Relaxed structures from a DFT study of phenol adsorbed on bare Rh(111)

They can include metastable forms and reference structures, such as a clean host or a free molecule. Learned potentials proposed many of the starting structures, and made any amorphous part.

A slab (C6H6ORh64), relaxed in r2SCAN+rVV10 with the first 32 atoms held:
77
Lattice="10.7142 0 0 -5.3571 9.2788 0 0 0 27" pbc="T T F"
Rh 0 1.546 5
Rh 2.679 1.546 5
Rh 5.357 1.546 5
Rh 8.036 1.546 5
Rh -1.339 3.866 5
Rh 1.339 3.866 5
Rh 4.018 3.866 5
Rh 6.696 3.866 5
Rh -2.679 6.186 5
Rh 0 6.186 5
Rh 2.679 6.186 5
Rh 5.357 6.186 5
Rh -4.018 8.506 5
Rh -1.339 8.506 5
Rh 1.339 8.506 5
Rh 4.018 8.506 5
Rh 1.339 0.773 7.187
Rh 4.018 0.773 7.187
Rh 6.696 0.773 7.187
Rh 9.375 0.773 7.187
Rh 0 3.093 7.187
Rh 2.679 3.093 7.187
Rh 5.357 3.093 7.187
Rh 8.036 3.093 7.187
Rh -1.339 5.413 7.187
Rh 1.339 5.413 7.187
Rh 4.018 5.413 7.187
Rh 6.696 5.413 7.187
Rh -2.679 7.732 7.187
Rh 0 7.732 7.187
Rh 2.679 7.732 7.187
Rh 5.357 7.732 7.187
Rh 2.679 0.005 9.332
Rh 5.358 0.022 9.346
Rh 8.029 0.017 9.345
Rh 10.704 0.006 9.327
Rh 1.332 2.321 9.339
Rh 4.034 2.32 9.347
Rh 2.673 4.632 9.334
Rh 5.363 4.636 9.337
Rh -1.353 6.958 9.348
Rh 1.323 6.967 9.333
Rh 4.003 6.962 9.317
Rh 6.694 6.953 9.335
Rh 6.697 2.32 9.356
Rh 9.356 2.326 9.353
Rh -0.027 4.631 9.352
Rh 8.027 4.623 9.355
Rh 0.032 1.532 11.479
Rh 2.677 1.546 11.489
Rh 1.323 3.868 11.488
Rh 3.963 3.895 11.475
Rh -2.678 6.227 11.506
Rh -0.01 6.186 11.485
Rh 2.656 6.188 11.482
Rh 5.316 6.222 11.469
Rh -4.025 8.514 11.482
Rh -1.347 8.528 11.486
Rh 1.327 8.473 11.475
Rh 4.021 8.481 11.476
Rh 8.066 1.486 11.62
Rh 5.359 1.566 11.632
Rh -1.353 3.857 11.591
Rh 6.64 3.927 11.591
C 6.031 2.029 13.621
C 6.101 3.49 13.641
C 8.632 3.483 13.595
C 7.353 4.177 13.632
C 7.31 1.331 13.66
C 8.555 2.027 13.657
H 6.607 5.944 13.855
H 7.302 0.298 13.996
H 9.442 1.503 13.998
H 5.226 4.032 13.992
O 7.458 5.496 14.013
H -1.276 3.967 14.146
H 5.208 1.578 14.176

A slab (C6H6ORh64), relaxed in r2SCAN+rVV10 with the first 32 atoms held:
77
Lattice="10.7142 0 0 -5.3571 9.2788 0 0 0 27" pbc="T T F"
Rh 0 1.546 5
Rh 2.679 1.546 5
Rh 5.357 1.546 5
Rh 8.036 1.546 5
Rh -1.339 3.866 5
Rh 1.339 3.866 5
Rh 4.018 3.866 5
Rh 6.696 3.866 5
Rh -2.679 6.186 5
Rh 0 6.186 5
Rh 2.679 6.186 5
Rh 5.357 6.186 5
Rh -4.018 8.506 5
Rh -1.339 8.506 5
Rh 1.339 8.506 5
Rh 4.018 8.506 5
Rh 1.339 0.773 7.187
Rh 4.018 0.773 7.187
Rh 6.696 0.773 7.187
Rh 9.375 0.773 7.187
Rh 0 3.093 7.187
Rh 2.679 3.093 7.187
Rh 5.357 3.093 7.187
Rh 8.036 3.093 7.187
Rh -1.339 5.413 7.187
Rh 1.339 5.413 7.187
Rh 4.018 5.413 7.187
Rh 6.696 5.413 7.187
Rh -2.679 7.732 7.187
Rh 0 7.732 7.187
Rh 2.679 7.732 7.187
Rh 5.357 7.732 7.187
Rh 0.001 0.005 9.328
Rh 8.026 0.005 9.328
Rh 1.355 2.317 9.347
Rh 6.674 2.313 9.344
Rh 9.371 2.322 9.331
Rh 0.011 4.634 9.333
Rh 2.687 4.631 9.344
Rh 8.018 4.636 9.331
Rh -1.344 6.979 9.335
Rh 1.335 6.964 9.332
Rh 4.015 6.954 9.329
Rh 6.689 6.961 9.335
Rh 2.678 0.021 9.351
Rh 5.349 0.025 9.356
Rh 4.013 2.322 9.369
Rh 5.335 4.626 9.353
Rh -0.032 1.54 11.48
Rh 8.051 1.539 11.48
Rh -1.347 3.874 11.484
Rh 1.292 3.894 11.471
Rh 6.732 3.88 11.458
Rh -2.683 6.186 11.487
Rh -0.013 6.192 11.482
Rh 2.664 6.215 11.48
Rh 5.35 6.206 11.487
Rh -4.042 8.499 11.481
Rh -1.348 8.475 11.471
Rh 1.352 8.496 11.483
Rh 4.013 8.508 11.482
Rh 2.637 1.54 11.668
Rh 5.389 1.538 11.668
Rh 4 3.903 11.664
C 3.285 1.111 13.69
C 4.74 1.126 13.683
C 2.561 2.34 13.687
C 5.446 2.369 13.671
C 3.274 3.611 13.69
C 4.698 3.625 13.715
H 6.187 4.83 13.904
H 1.535 2.349 14.04
H 2.795 0.212 14.051
H 5.251 0.242 14.052
H 6.46 2.403 14.058
H 2.76 4.49 14.065
O 5.288 4.73 14.268

A slab (C6H6ORh64), relaxed in rev-vdW-DF2 with the first 32 atoms held:
77
Lattice="10.7806 0 0 -5.3903 9.3363 0 0 0 27.1674" pbc="T T F"
Rh 0 1.556 5.031
Rh 2.696 1.556 5.031
Rh 5.39 1.556 5.031
Rh 8.086 1.556 5.031
Rh -1.347 3.89 5.031
Rh 1.347 3.89 5.031
Rh 4.043 3.89 5.031
Rh 6.737 3.89 5.031
Rh -2.696 6.224 5.031
Rh 0 6.224 5.031
Rh 2.696 6.224 5.031
Rh 5.39 6.224 5.031
Rh -4.043 8.559 5.031
Rh -1.347 8.559 5.031
Rh 1.347 8.559 5.031
Rh 4.043 8.559 5.031
Rh 1.347 0.778 7.232
Rh 4.043 0.778 7.232
Rh 6.737 0.778 7.232
Rh 9.433 0.778 7.232
Rh 0 3.112 7.232
Rh 2.696 3.112 7.232
Rh 5.39 3.112 7.232
Rh 8.086 3.112 7.232
Rh -1.347 5.447 7.232
Rh 1.347 5.447 7.232
Rh 4.043 5.447 7.232
Rh 6.738 5.447 7.232
Rh -2.696 7.78 7.232
Rh 0 7.78 7.232
Rh 2.696 7.78 7.232
Rh 5.39 7.78 7.232
Rh 2.694 0.006 9.393
Rh 5.391 0.023 9.407
Rh 8.078 0.017 9.405
Rh 10.77 0.006 9.388
Rh 1.339 2.337 9.398
Rh 4.057 2.335 9.408
Rh 6.739 2.335 9.416
Rh 9.414 2.341 9.414
Rh -0.028 4.66 9.413
Rh 2.689 4.662 9.394
Rh 5.395 4.665 9.399
Rh 8.075 4.655 9.415
Rh -1.36 7.003 9.404
Rh 1.332 7.009 9.393
Rh 4.027 7.005 9.379
Rh 6.734 6.998 9.394
Rh 3.988 3.918 11.547
Rh 5.352 6.26 11.544
Rh 1.335 8.525 11.546
Rh 4.047 8.534 11.548
Rh 0.032 1.542 11.551
Rh 2.692 1.557 11.561
Rh 1.33 3.892 11.561
Rh -0.012 6.224 11.557
Rh 2.673 6.226 11.555
Rh -2.695 6.267 11.567
Rh -4.049 8.567 11.555
Rh -1.355 8.579 11.558
Rh 8.115 1.497 11.687
Rh 5.393 1.574 11.691
Rh -1.367 3.882 11.661
Rh 6.681 3.951 11.664
C 7.358 1.334 13.736
C 6.073 2.028 13.697
C 8.603 2.041 13.737
C 6.131 3.492 13.72
C 8.67 3.501 13.681
C 7.385 4.193 13.724
H 6.633 5.972 13.941
H 7.355 0.295 14.078
H 9.498 1.518 14.083
H 5.247 4.028 14.08
O 7.479 5.506 14.14
H -1.298 3.991 14.233
H 5.244 1.566 14.25

A slab (C6H6ORh64), relaxed in vdW-DF2 with the first 32 atoms held:
77
Lattice="11.1738 0 0 -5.5869 9.6768 0 0 0 28.1583" pbc="T T F"
Rh 0 1.612 5.215
Rh 2.794 1.612 5.215
Rh 5.587 1.612 5.215
Rh 8.381 1.612 5.215
Rh -1.396 4.032 5.215
Rh 1.396 4.032 5.215
Rh 4.19 4.032 5.215
Rh 6.983 4.032 5.215
Rh -2.794 6.451 5.215
Rh 0 6.451 5.215
Rh 2.794 6.451 5.215
Rh 5.587 6.451 5.215
Rh -4.19 8.871 5.215
Rh -1.396 8.871 5.215
Rh 1.396 8.871 5.215
Rh 4.19 8.871 5.215
Rh 1.396 0.806 7.495
Rh 4.19 0.806 7.495
Rh 6.983 0.806 7.495
Rh 9.777 0.806 7.495
Rh 0 3.226 7.495
Rh 2.794 3.226 7.495
Rh 5.587 3.226 7.495
Rh 8.381 3.226 7.495
Rh -1.396 5.645 7.495
Rh 1.396 5.645 7.495
Rh 4.19 5.645 7.495
Rh 6.983 5.645 7.495
Rh -2.794 8.064 7.495
Rh 0 8.064 7.495
Rh 2.794 8.064 7.495
Rh 5.587 8.064 7.495
Rh 2.796 0.008 9.729
Rh 5.59 0.029 9.749
Rh 8.373 0.022 9.748
Rh 11.164 0.007 9.722
Rh 1.391 2.424 9.733
Rh 4.213 2.417 9.748
Rh 2.785 4.831 9.727
Rh 5.598 4.83 9.745
Rh -1.403 7.261 9.734
Rh 1.38 7.264 9.726
Rh 4.173 7.258 9.716
Rh 6.981 7.253 9.728
Rh 6.987 2.421 9.761
Rh 9.753 2.425 9.76
Rh -0.039 4.824 9.762
Rh 8.368 4.821 9.763
Rh 0.051 1.595 11.96
Rh 2.801 1.617 11.981
Rh 1.377 4.032 11.98
Rh 4.125 4.065 11.955
Rh -2.788 6.511 11.966
Rh -0.014 6.45 11.976
Rh 2.768 6.451 11.972
Rh 5.55 6.495 11.964
Rh 1.384 8.827 11.955
Rh 4.199 8.839 11.964
Rh -4.191 8.88 11.972
Rh -1.399 8.898 11.979
Rh 8.431 1.534 12.125
Rh 5.603 1.64 12.144
Rh -1.423 4.024 12.114
Rh 6.913 4.117 12.104
C 6.375 2.135 14.24
C 7.648 1.43 14.292
C 8.891 2.127 14.293
C 6.436 3.598 14.281
C 8.959 3.584 14.252
C 7.687 4.282 14.335
H 7.637 0.39 14.594
H 9.785 1.597 14.595
H 5.551 4.128 14.613
H 6.932 6.057 14.64
H 5.526 1.669 14.733
H -1.374 4.069 14.741
O 7.782 5.595 14.777
